Relaxed structures: amorphous Ge40Ga16Te31S13

A learned potential made each cell by melting and quenching, and DFT then relaxed it at 0 K.

A cell of the glass, with its volume free (16 Ga, 40 Ge, 13 S and 31 Te atoms), relaxed in r2SCAN+rVV10:
100
Lattice="14.0691 0 0 0 14.0691 0 0 0 14.0691" pbc="T T T"
Te 8.754 9.141 0.225
Ga 0.641 1.61 0.261
Ga 2.978 9 0.517
Ge 4.507 5.288 0.638
S 13.488 3.471 0.653
Ge 4.983 7.658 0.883
Ge 5.983 1.95 1.159
Te 3.299 11.457 1.346
Ga 0.804 12.09 1.538
S 10.315 3.201 2.082
Ge 9.583 5.434 2.092
S 1.407 8.233 2.116
S 0.797 0.305 2.227
Ge 0.963 5.964 2.194
Te 11.68 6.957 2.206
Te 3.681 2.167 2.443
Te 10.682 13.702 2.5
Ge 3.246 4.796 2.646
Ge 12.616 3.451 2.791
Te 6.905 12.605 3.118
Ge 12.888 0.98 3.219
Ge 7.185 1.117 3.183
Te 4.945 8.48 3.435
Te 13.446 10.892 3.369
Ge 9.556 1.756 3.804
Te 7.613 5.087 3.949
Ge 13.248 5.76 4.07
Te 8.758 9.352 4.221
Ge 1.724 9.52 4.154
Ga 6.92 7.547 4.76
Ge 5.763 1.64 5.135
Te 1.326 3.159 5.051
Ge 11.267 8.744 5.082
Ge 3.158 5.108 5.164
Ga 8.026 11.757 5.318
Te 3.689 13.911 5.266
S 12.941 0.515 5.376
Ge 13.756 12.348 5.725
Te 0.315 7.887 5.844
S 9.937 12.715 5.967
Ge 4.969 3.762 6.187
Ge 9.026 4.668 6.212
Ge 11.524 11.09 6.175
Ge 10.313 2.35 6.358
Ga 2.322 1.545 6.774
Te 7.452 0.887 7.036
Te 12.613 3.966 6.991
Ga 2.443 6.72 6.99
S 6.408 7.183 7.03
Te 10.02 7.026 7.073
Te 6.216 10.839 7.119
Ga 4.006 12.322 7.307
Ge 6.83 4.929 7.409
Ge 4.269 8.342 7.599
Te 1.981 10.835 7.909
S 3.889 2.813 7.99
S 1.087 0.854 8.588
Ga 5.578 1.365 8.745
Te 11.471 10.278 8.662
Ga 13.232 2.124 8.757
Ge 11.499 5.609 8.774
Te 11.123 0.497 8.972
Te 1.411 5.397 9.195
S 4.356 13.548 9.307
Ga 0.843 12.669 9.47
Ga 5.968 11.872 9.584
Ge 12.462 12.352 9.784
Ge 7.351 4.87 9.89
Ge 13.314 7.104 9.929
Ge 4.696 7.863 10.027
Ge 9.759 4.492 10.19
Te 8.426 8.823 10.167
Te 8.28 12.87 10.191
Ga 10.657 2.343 10.904
Te 6.155 2.685 10.953
Ge 3 6.332 11.136
Ge 6.702 7.024 11.116
Te 13.179 3.037 11.27
Te 4.791 10.207 11.328
Te 1.973 12.605 11.847
Ga 7.661 0.606 12.009
Ge 12.793 5.611 11.994
Ge 7.578 10.665 12.1
Ge 12.068 11.548 12.093
Ga 9.989 8.079 12.212
Ge 10.242 5.649 12.328
Te 12.339 9.029 12.357
Te 1.609 8.187 12.454
Te 2.58 2.084 12.664
S 9.556 1.705 12.88
Ge 2.686 4.708 13.072
S 13.042 0.366 13.186
S 10.26 12.102 13.283
Ge 13.967 12.322 13.354
Ge 7.055 7.304 13.684
Te 5.996 13.799 13.738
Ge 6.358 3.914 13.791
Ge 0.519 5.758 13.792
Ga 10.871 0.102 13.953
Ge 8.392 5.216 14.019

A cell of the glass, with its volume free (16 Ga, 40 Ge, 13 S and 31 Te atoms), relaxed in r2SCAN+rVV10:
100
Lattice="14.1031 0 0 0 14.1031 0 0 0 14.1031" pbc="T T T"
S 8.187 8.436 0.003
Ge 4.544 1.124 0.065
Te 4.53 7.243 0.226
Ge 1.007 2.679 0.413
Te 7.266 4.551 0.74
Ga 12.434 0.617 0.867
Ge 1.22 8.608 0.855
Ga 8.584 13.363 1.248
Te 0.866 0.215 1.365
Ge 6.56 8.113 1.53
Ga 9.798 3.04 1.632
Ga 11.491 6.651 1.612
S 8.067 1.467 1.694
Ge 13.942 6.633 1.712
Ge 0.461 4.291 2.191
Te 10.588 9.218 2.184
Te 4.457 0.275 2.532
Te 5.638 10.273 2.586
S 11.528 1.704 2.678
Te 2.946 4.523 3.084
Ge 0.58 9.479 3.142
Te 10.433 4.979 3.367
Te 7.303 6.529 3.521
Ga 12.667 3.551 3.66
Te 8.807 12.499 3.683
Te 2.32 11.277 3.838
Ge 12.414 10.111 3.962
Te 12.46 12.747 4.044
Ga 3.424 2.062 4.103
Ge 8.855 8.607 4.171
Te 13.956 7.127 4.406
Ge 7.355 10.552 4.566
S 3.337 7.74 5.012
Te 0.994 1.375 5.102
Ga 0.746 12.756 5.251
Ge 2.112 5.728 5.445
Ga 5.778 8.126 5.371
Te 9.246 1.417 5.628
S 10.079 7.773 5.863
Ge 4.77 13.09 5.945
Te 5.145 2.48 6.036
Ga 10.866 13.606 6.073
Ge 11.575 9.446 6.229
Te 12.694 3.861 6.499
Ge 6.657 10.505 6.982
Te 9.894 11.323 7.02
Ge 3.335 8.668 7.126
Te 8.281 4.907 7.169
Ga 10.185 3.149 7.269
Ge 4.284 10.953 7.289
S 12.592 0.093 7.509
Ge 3.712 0.689 7.49
Ge 1.796 2.261 7.512
Ge 3.326 4.315 7.471
Te 7.023 13.131 7.51
Te 1.086 11.79 7.778
Ge 12.897 8.129 7.921
Te 5.233 6.944 7.967
Ge 1.099 9.081 8.149
Ge 11.952 5.781 8.326
Ge 12.532 12.016 8.537
Ge 7.301 8.543 8.569
Ge 9.396 6.816 8.708
S 1.771 5.84 8.943
S 10.367 2.249 9.515
Ga 12.449 1.176 9.594
Ge 0.463 2.382 9.598
Te 4.998 3.49 9.662
Ge 13.953 4.847 9.688
Ge 4.633 11.385 9.734
Ge 4.172 1.016 9.873
Te 11.738 9.082 10.158
Ge 5.794 13.393 10.531
Ge 1.558 9.406 10.566
Te 8.046 5.546 10.831
S 3.338 8.074 10.918
Te 6.639 9.901 10.877
Te 12.659 13.067 11.042
Ge 2.561 11.589 11.144
Ge 2.038 1.217 11.163
Ga 2.645 5.798 11.155
Ga 9.401 3.295 11.376
Ge 8.224 13.475 11.524
Ge 13.705 8.499 11.714
S 7.717 1.734 11.847
Ge 4.503 4.508 12.164
Te 0.13 5.908 12.266
Ge 0.993 13.267 12.285
Ga 4.671 9.103 12.535
Ge 5.044 13.111 12.913
Te 12.906 2.453 12.984
Ge 2.954 2.649 12.958
S 3.614 11.089 13.244
Ga 8.462 6.304 13.312
Ge 10.613 3.717 13.506
S 10.814 6.031 13.521
S 7.211 12.539 13.587
Ga 6.8 2.138 13.936
Te 13.156 9.807 13.851
Te 10.772 12.973 14.057

A cell of the glass, with its volume free (16 Ga, 40 Ge, 13 S and 31 Te atoms), relaxed in r2SCAN+rVV10:
100
Lattice="14.0089 0 0 0 14.0089 0 0 0 14.0089" pbc="T T T"
Ge 4.867 5.283 0.005
Ga 1.528 1.635 0.196
Ga 10.908 7.274 0.274
Te 13.629 10.671 0.565
Ge 8.826 13.675 0.562
Ge 6.873 6.539 0.732
S 13.616 4.348 0.946
S 3.221 2.552 1.318
Ge 11.218 0.191 1.416
Ge 6.791 0.751 1.377
Ge 3.616 10.659 1.391
Ge 1.124 5.969 1.504
Ga 6.309 8.757 1.55
Ga 7.985 2.942 1.713
Ge 9.339 11.424 1.702
Ge 3.249 4.727 1.914
Te 13.879 0.827 2.065
Ga 12.154 4.348 2.699
Te 3.997 8.366 2.845
Te 7.552 5.265 2.929
Te 11.292 6.895 2.861
Ge 0.097 12.004 2.901
Ge 2.921 12.753 2.861
Te 10.285 2.5 3.167
Ge 13.909 7.122 3.331
Te 8.102 9.642 3.317
Te 11.288 12.155 3.34
Te 5.604 13.524 3.454
Te 0.551 9.412 4.26
Ge 3.496 4.405 4.374
Ga 0.37 1.868 4.497
Ge 6.419 11.237 4.625
S 13.146 3.868 4.758
Ga 5.82 4.724 4.945
Ga 4.254 10.09 4.879
S 2.781 11.854 4.961
Te 2.853 1.989 5.123
Te 6.923 2.441 5.443
Ga 0.283 5.829 5.355
Ga 9.36 3.268 5.627
S 2.515 5.985 5.606
Te 13.015 0.129 5.816
S 10.069 5.481 6.012
Te 10.633 9.818 6.089
Te 6.182 6.892 6.281
Ga 13.097 9.029 6.426
Te 9.311 13.383 6.737
S 3.828 9.147 6.875
Ga 7.428 11.584 6.866
S 13.137 6.829 7.111
Ge 8.415 6.302 7.379
Ge 3.257 11.177 7.71
Ga 11.642 4.754 7.833
Ge 9.326 8.551 7.933
S 5.882 13.06 7.863
Ge 0.344 0.926 8.03
Te 10.197 2.497 7.955
Te 0.153 3.72 8.008
Ge 7.501 0.906 8.102
S 7.375 9.668 8.094
Te 0.323 10.819 8.059
Ge 11.235 12.141 8.347
Te 4.875 4.658 8.941
Te 1.879 7.02 9.106
Ge 8.437 4.983 9.628
Te 3.125 0.533 9.75
Te 12.225 0.557 9.722
S 10.805 5.522 9.877
Ge 4.531 7.183 9.964
Ga 10.422 7.89 9.997
Ge 0.657 9.173 10.038
Ga 5.101 12.912 10.034
Te 4.448 10.36 10.297
Te 9.496 11.368 10.321
Ge 0.796 4.753 10.489
Ge 8.16 0.86 10.603
Ge 3.276 4.217 10.982
Ge 12.432 8.85 11.068
Te 8.047 7.258 11.219
Ge 7.421 3.186 11.294
Ge 1.844 13.02 11.395
Ge 2.128 10.563 11.477
S 6.547 13.553 11.71
Ge 13.706 0.064 11.8
Ge 11.396 10.918 12.038
Ge 3.555 6.401 12.243
Ge 9.958 0.162 12.282
S 0.421 2.148 12.327
Ge 5.155 3.297 12.453
Te 13.017 6.85 12.656
Te 11.016 2.452 13.197
Ga 5.359 0.957 13.286
Ge 12.049 12.975 13.265
Ge 8.675 3.586 13.38
Ge 8.907 6.026 13.443
Ge 1.587 7.306 13.481
Te 9.748 9.669 13.75
Te 3.111 13.498 13.676
Ge 1.933 9.745 13.808
Te 5.853 10.74 13.989

A cell of the glass, with its volume free (16 Ga, 40 Ge, 13 S and 31 Te atoms), relaxed in r2SCAN+rVV10:
100
Lattice="13.9055 0 0 0 13.9055 0 0 0 13.9055" pbc="T T T"
Ge 13.709 6.608 0.2
Ge 8.366 10.23 0.671
Te 8.773 12.814 0.731
Ge 10.71 9.445 0.759
Ge 10.15 5.134 0.894
Te 11.96 0.361 1.069
S 2.936 5.59 1.052
Ge 1.906 7.75 1.059
Te 4.369 2.145 1.172
S 4.979 8.429 1.228
Ga 5.148 6.191 1.252
Ga 1.301 12.472 1.37
Ge 12.519 4.715 1.457
Ge 11.93 11.385 1.729
S 0.124 10.426 1.827
Ga 4.781 13.514 1.767
Te 8.752 3.029 1.927
S 8.946 6.845 1.944
Ge 0.515 0.835 2.135
S 3.206 12.173 2.789
Ge 10.236 8.766 3.054
Ga 10.733 1.596 3.175
Te 7.48 10.294 3.2
Ga 5.875 8.281 3.296
Ga 8.073 5.259 3.354
Te 12.506 7.398 3.352
S 5.848 5.879 3.475
Ge 1.962 8.208 3.642
S 6.276 13.817 3.578
Te 12.668 3.39 3.864
Te 1.931 5.641 4.042
Ge 13.843 9.707 4.205
Ge 11.241 10.869 4.273
Ge 6.074 2.235 4.388
Te 3.234 2.237 4.524
Ga 2.629 13.544 4.568
Te 9.982 13.348 4.725
Te 13.904 13.525 4.651
Ga 11.496 5.549 5.035
Te 4.134 8.975 5.126
Te 9.029 5.416 5.695
Ga 5.897 13.08 5.766
S 3.714 12.472 6.288
Ge 1.258 5.373 6.483
Ge 1.782 2.961 6.691
Te 5.561 4.624 6.742
Ga 11.364 10.027 6.651
Ga 13.815 1.312 6.796
Te 6.707 1.364 6.864
Ge 12.916 6.234 6.908
Ga 4.523 6.991 6.907
Te 7.467 11.336 6.971
Te 13.648 8.768 7.087
S 11.828 2.207 7.451
Ge 9.485 13.394 7.571
Ge 3.334 0.488 7.774
S 2.426 6.851 7.757
Te 9.653 8.397 7.834
S 11.205 11.695 8.297
Te 6.016 8.193 8.743
Te 0.773 13.558 8.654
Te 8.806 3.731 9.022
Te 2.713 3.348 9.135
Te 2.221 10.295 9.139
Ge 6.145 4.073 9.336
Te 12.508 5.571 9.424
Ge 6.293 11.821 9.384
Ge 12.257 2.828 9.645
Ge 9.811 6.141 9.828
Ge 10.377 10.08 9.774
Ge 4.642 13.65 9.761
Ge 4.643 10.093 9.992
Ga 0.675 1.916 10.058
Ge 1.601 6.162 10.068
Ga 5.967 6.215 10.52
Te 10.651 0.202 10.667
Ge 5.457 1.944 10.656
Ge 1.07 8.571 10.783
Ge 8.134 10.903 10.929
Ge 12.55 9.39 11.208
Ge 10.084 2.803 11.297
S 3.787 6.571 11.305
Ga 3.113 12.925 11.622
Ge 8.676 13.108 12.027
Ge 7.709 6.869 12.178
Te 13.032 11.781 12.205
Te 1.639 1.186 12.449
Te 7.344 1.459 12.4
S 0.657 5.307 12.363
Ge 10.056 5.967 12.385
Ge 3.831 2.677 12.512
Ge 4.703 9.813 12.494
Ga 2.936 4.963 12.737
Ge 7.123 9.26 12.667
Ge 2.297 9.185 12.91
Ge 1.632 11.536 13.01
Ge 11.705 7.832 13.05
Te 5.246 12.387 13.295
Te 12.458 2.865 13.528
Te 6.606 4.857 13.56

A cell of the glass, with its volume free (16 Ga, 40 Ge, 13 S and 31 Te atoms), relaxed in r2SCAN+rVV10:
100
Lattice="14.039 0 0 0 14.039 0 0 0 14.039" pbc="T T T"
Te 0.942 6.687 0.27
Ge 12.469 5.953 0.431
Te 8.822 3.059 0.496
Ga 2.88 13.645 0.478
S 10.193 9.065 0.558
Te 7.211 11.707 0.72
Ge 12.896 3.419 0.847
Ge 0.266 10.896 0.768
Ge 11.089 13.5 1.057
Ge 10.946 1.968 1.479
Te 4.807 1.128 1.707
Ge 3.87 5.486 1.813
Ge 11.644 7.748 1.943
Ga 6.012 8.025 2.009
Ga 8.93 10.314 2.088
Te 6.647 5.507 2.301
Te 3.485 8.184 2.282
Te 2.07 11.986 2.295
Te 0.781 2.653 2.393
Ge 12.82 9.922 2.516
Ga 6.333 13.266 2.766
Te 10.919 11.764 3.157
S 10.222 6.679 3.303
S 8.298 0.005 3.388
S 7.609 9.006 3.45
S 13.832 6.789 3.62
Te 10.743 2.815 3.965
Ga 4.434 2.363 4.103
S 5.13 11.804 4.162
Te 3.259 4.668 4.333
Ga 13.366 2.259 4.497
Ge 14.012 8.938 4.459
S 6.599 2.923 4.746
Ga 11.891 6.416 4.817
Ge 5.971 5.304 5.117
Ga 6.571 10.265 5.135
Ge 2.438 9.321 5.203
Te 13.098 13.924 5.495
Te 2.902 0.943 5.656
Ga 8.281 13.948 5.665
Ge 10.641 0.821 5.795
Ga 3.806 12.533 6.001
S 0.057 3.773 6.139
Te 11.829 8.798 6.063
S 1.918 11.362 6.132
S 5.315 8.727 6.265
Te 8.535 11.39 6.396
Te 8.719 5.68 6.522
Ge 11.896 4.628 6.566
Ge 6.97 1.719 6.725
Te 1.583 7.056 6.782
Ge 10.682 2.599 7.508
Ge 4.642 1.479 7.908
Te 4.493 4.54 7.924
Ga 13.383 7.729 7.901
Ge 8.367 3.377 8.128
Te 12.912 11.526 8.066
Ge 0.34 2.7 8.254
Ge 6.068 8.858 8.42
Te 5.092 12.721 8.383
S 12.067 5.914 8.535
Ge 7.893 7.115 8.566
Ga 2.915 6.428 8.935
Ge 12.372 1.414 8.952
Ge 7.453 10.932 8.961
Te 9.834 8.864 9.082
Ge 13.843 9.551 9.464
Te 2.476 10.023 9.452
Ga 13.661 4.582 9.558
Te 9.344 13.664 9.647
Ge 13.168 13.323 9.869
Te 2.3 2.145 9.993
Ge 4.266 8.115 10.073
S 6.052 1.873 10.271
Ga 5.57 4.195 10.287
Ga 3.238 12.421 10.336
S 1.13 6.029 10.508
Ge 8.475 1.967 10.587
Te 7.928 5.375 10.662
Ge 1.344 13.889 10.754
Te 12.127 2.932 11.177
Ge 8.442 9.692 11.228
Ge 9.699 11.917 11.609
Te 12.779 9.595 11.845
Ge 12.145 12.18 11.799
Te 11.436 6.31 12.116
Ga 1.638 4.801 12.427
Ge 5.229 1.446 12.542
Ge 3.815 7.652 12.545
Te 4.295 4.853 12.608
Te 4.689 12.729 12.558
Ge 9.366 7.837 12.792
Ge 7.837 1.242 12.921
Ge 0.169 2.806 12.883
Ge 1.213 9.208 13.076
Ge 0.962 0.447 13.153
Ge 7.576 6.168 13.314
Te 6.202 8.529 13.409
Ge 9.04 13.228 13.61
Ge 13.189 12.922 13.881

A cell of the glass, with its volume free (16 Ga, 40 Ge, 13 S and 31 Te atoms), relaxed in r2SCAN+rVV10:
100
Lattice="13.9694 0 0 0 13.9694 0 0 0 13.9694" pbc="T T T"
S 9.088 1.213 0.001
Ga 10.227 5.686 0.128
Te 1.651 1.624 0.179
Ge 8.014 10.987 0.438
S 4.171 11.633 0.359
Ge 11.142 2.205 0.631
Ge 4.912 4.424 1.056
Te 12.492 12.916 1.131
Te 12.543 6.493 1.23
Te 5.917 6.825 1.202
S 9.759 9.683 1.226
Ge 5.286 13.469 1.507
Ga 0.449 11.074 1.717
Ge 9.054 4.989 2.137
Te 2.061 8.354 2.185
Ge 2.724 4.229 2.305
Ga 3.739 10.365 2.259
Ga 0.152 4.664 2.505
Ge 7.181 12.118 2.451
S 10.582 3.385 2.608
Ge 6.845 3.906 2.57
Te 7.284 1.373 2.827
Te 13.771 2.007 3.23
S 2.192 11.878 3.183
Ge 3.432 13.852 3.161
Te 6.038 9.913 3.32
Ga 10.304 9.105 3.446
Te 12.855 9.748 3.576
Ge 2.455 2.12 3.681
Ge 9.823 6.636 3.864
Te 3.672 5.779 4.279
Ga 8.603 12.308 4.429
Te 10.832 13.693 4.4
Ga 6.042 4.581 4.768
Te 13.823 5.849 4.827
Ga 6.17 0.842 5.132
S 4.441 13.333 5.09
S 9.317 10.254 5.187
Te 7.592 6.823 5.325
Ge 11.27 5.302 5.48
Ge 11.759 11.414 5.664
Te 0.33 13.082 5.744
Ge 0.067 1.763 5.891
Ge 3.973 8.391 5.97
S 5.482 2.806 6.106
Ge 2.389 2.578 6.218
S 7.571 13.285 6.284
Ge 10.103 3.066 6.444
Ge 2.237 5.187 6.544
Te 1.305 8.723 6.53
Ge 9.623 0.425 6.797
Ge 12.268 2.188 7.505
Te 11.356 7.169 7.462
Te 4.8 6.279 7.584
Te 4.695 10.571 7.606
Ga 8.747 7.17 7.687
Ge 2.679 1.044 8.206
Ge 2.104 10.436 8.317
Ge 1.117 12.99 8.264
Te 10.721 12.493 8.446
Te 5.109 0.323 8.738
Ge 6.192 2.804 8.651
Te 8.264 9.567 8.713
Ge 9.856 3.948 8.822
Te 13.545 4.157 8.827
Ge 12.786 0.066 8.863
S 7.979 5.378 8.938
Ge 1.326 7.2 9.69
Ge 11.513 5.664 9.836
Ge 5.773 9.42 9.753
Ge 3.585 6.061 9.9
Te 8.702 1.82 9.958
Te 12.392 9.872 10.184
Ge 2.259 2.241 10.341
Ge 4.289 3.695 10.334
S 2.217 9.322 10.27
Ga 9.887 9.64 10.866
Ge 5.361 7.287 11.016
Ga 7.487 6.123 11.081
Te 5.821 11.604 11.091
Te 12.346 1.105 11.287
Ge 0.172 3.221 11.404
Te 1.578 12.392 11.66
Ge 2.994 0.67 12.119
Te 9.481 11.888 12.293
Ga 8.962 2.724 12.351
Te 1.411 6.288 12.379
Ge 12.757 6.93 12.469
Te 9.125 7.598 12.484
Ge 5.159 3.483 12.709
S 7.32 4.369 12.66
Ge 12.99 9.409 12.703
S 10.9 3.932 12.768
Te 5.59 0.737 12.928
Ga 13.859 13.903 13.085
Ge 4.9 8.16 13.209
Ga 5.905 10.325 13.352
Ge 1.188 10.363 13.422
Ga 2.547 8.349 13.557
Ga 11.367 10.831 13.86
